Cubic Li5BiO from first principles

The formula and the starting structure were drawn at random, so another structure may well be more stable.

Method
Structure relaxed by PBEsol in the program VASP. Also run on that structure: the hybrid PBE0 (PySCF) and r2SCAN (VASP). Relaxed separately: the machine-learned potential MACE-MPA-0.

Computing times, on virtual CPUs of a shared server
Method | k-points | One run
PBEsol (VASP) | 6×6×6 | not given
r2SCAN (VASP) | 6×6×6 | not given
PBE0 (PySCF) | 3×3×3 | 30 min on 1 CPU
MACE-MPA-0 | n/a | under 1 s on 1 CPU
One run is the wall time to compute the 7-atom cell from scratch, at fixed geometry with those k-points, plus any analysis of its bands, orbitals and charges, which differs between methods.

A machine-learned potential finds that this structure, once disturbed, distorts and gains at least 142 meV per atom. Spin-orbit coupling is left out of the properties listed below, though the crystal holds Bi.

Structure
data_Li5BiO
_symmetry_space_group_name_H-M 'F-43m'
_symmetry_Int_Tables_number 216
_cell_length_a 7.814
_cell_length_b 7.814
_cell_length_c 7.814
_cell_angle_alpha 90
_cell_angle_beta 90
_cell_angle_gamma 90
loop_
_atom_site_label
_atom_site_fract_x
_atom_site_fract_y
_atom_site_fract_z
Li1 0.125 0.125 0.125
Li2 0 0 0.5
O1 0.25 0.25 0.25
Bi1 0.25 0.25 0.75

Stability
At 0 K, PBEsol finds no imaginary vibration at the zone centre, though MACE-MPA-0 finds it unstable against strain.

Properties
Property | Method and value
Band gap (eV) | PBEsol gives 0.19, PBE0 gives 1.25, r2SCAN gives 0.66
Formation energy (eV/atom) | PBEsol gives −0.906, MACE-MPA-0 gives −0.869
Volume per atom (Å³) | PBEsol gives 17.04, MACE-MPA-0 gives 17.73
Harmonic-mean electron mass (m_e) | r2SCAN gives 0.088
Harmonic-mean hole mass (m_e) | r2SCAN gives 0.20
Highest TO phonon at Γ (cm⁻¹) | PBEsol gives 802, MACE-MPA-0 gives 751

The PBEsol gap is so narrow that the bands may be crossed or inverted.